Relaxed structures: Fm-3m RbI(110) on F-43m InP(110)

2 cells of RbI(110) on 3 of InP(110), with [001] along [1-1-2]; the film is strained by −1.5% and −1.5% in the plane and +1.1% along its normal. The learned potential PET-MAD placed the film on the substrate, for up to three pairs of terminations. DFT then relaxed up to 6 Å on each side of the interface, with the rest of the substrate held and the rest of the film rigid, and the same atoms of each slab alone.

The interface (14 I, 33 In, 33 P and 14 Rb atoms), relaxed in r2SCAN+rVV10:
94
Lattice="4.162 5.886 0 -8.3241 5.886 0 0 0 53.76" pbc="T T F"
P -2.083 4.235 7.123
P 2.079 4.235 7.123
P -2.083 10.121 7.123
In -4.165 5.468 7.784
In -0.003 5.468 7.784
In -4.165 11.354 7.784
In -2.078 2.93 9.343
In -6.24 8.816 9.343
In -2.078 8.816 9.343
P 0.002 1.466 9.443
P -4.16 7.352 9.443
P 0.002 7.352 9.443
P -2.08 4.383 11.477
P 2.082 4.383 11.477
In -4.16 5.865 11.537
In 0.002 5.865 11.537
P -2.08 10.269 11.477
In -4.16 11.752 11.537
P 0 1.472 13.583
In -2.081 2.943 13.583
In 2.081 2.943 13.583
P -4.162 7.357 13.583
P 0 7.357 13.583
In -2.081 8.829 13.583
In 0 0 15.664
P -6.243 4.414 15.664
P -2.081 4.415 15.664
P 2.081 4.415 15.664
In -4.162 5.886 15.664
In 0 5.886 15.664
P 0 1.472 17.745
In -2.081 2.943 17.745
In 2.081 2.943 17.745
P -4.162 7.357 17.745
P 0 7.357 17.745
In -2.081 8.829 17.745
In 0 0 19.826
P -6.243 4.414 19.826
P -2.081 4.415 19.826
P 2.081 4.415 19.826
In -4.162 5.886 19.826
In 0 5.886 19.826
P 0 1.472 21.907
In -2.081 2.943 21.907
In 2.081 2.943 21.907
P -4.162 7.357 21.907
P 0 7.357 21.907
In -2.081 8.829 21.907
P -2.096 4.382 24.01
P 2.084 4.413 23.992
In -8.311 5.877 23.971
In -4.164 5.882 23.98
In -0.018 5.868 23.959
P -2.078 10.281 24.005
P 0.029 1.5 26.032
In -2.091 2.9 26.111
P -4.153 7.356 26.071
P -0.052 7.365 26.054
In -6.209 8.849 26.101
In -2.117 8.886 26.157
In -0.072 5.428 27.656
In -4.158 5.61 27.903
In -4.147 11.617 27.929
P 2.083 4.333 28.249
P -2.114 4.156 28.319
P -2.115 10.181 28.339
I -3.666 6.742 30.616
I 0.142 1.326 30.701
Rb -0.431 8.494 30.656
Rb 2.796 3.966 31.323
Rb -1.213 3.285 33.501
I 0.806 6.256 33.521
Rb -5.37 6.397 33.634
I -3.072 9.316 33.782
I 0.932 1.908 36.203
I -3.23 4.851 36.203
Rb 3.014 4.851 36.203
Rb -1.148 7.794 36.203
Rb -1.148 3.379 38.819
Rb -5.311 6.322 38.819
I 0.933 6.322 38.819
I -3.23 9.265 38.819
I 0.932 1.908 41.435
I -3.23 4.851 41.435
Rb 3.014 4.851 41.435
Rb -1.148 7.794 41.435
Rb -1.139 3.388 44.078
Rb -5.301 6.331 44.078
I 0.936 6.336 44.087
I -3.226 9.279 44.087
I 0.935 1.916 46.647
I -3.227 4.859 46.647
Rb 3.014 4.857 46.57
Rb -1.148 7.8 46.57

The strained slab of Fm-3m RbI(110) alone (14 I and 14 Rb atoms), relaxed in r2SCAN+rVV10:
28
Lattice="4.162 5.886 0 -8.3241 5.886 0 0 0 28.8" pbc="T T F"
I 0.949 1.912 6.574
I -3.213 4.857 6.572
Rb 3.025 4.852 6.647
Rb -1.137 7.798 6.65
Rb -1.135 3.373 9.14
Rb -5.28 6.334 9.137
I 0.941 6.324 9.135
I -3.208 9.284 9.138
I 0.948 1.904 11.785
I -3.214 4.847 11.785
Rb 3.029 4.847 11.785
Rb -1.133 7.79 11.785
Rb -1.133 3.376 14.4
Rb -5.295 6.319 14.4
I 0.948 6.319 14.4
I -3.214 9.262 14.4
I 0.948 1.904 17.016
I -3.214 4.847 17.016
Rb 3.029 4.847 17.016
Rb -1.133 7.79 17.016
Rb -1.124 3.384 19.659
Rb -5.286 6.327 19.659
I 0.951 6.332 19.668
I -3.21 9.275 19.668
I 0.951 1.913 22.228
I -3.211 4.856 22.228
Rb 3.029 4.853 22.151
Rb -1.133 7.796 22.151
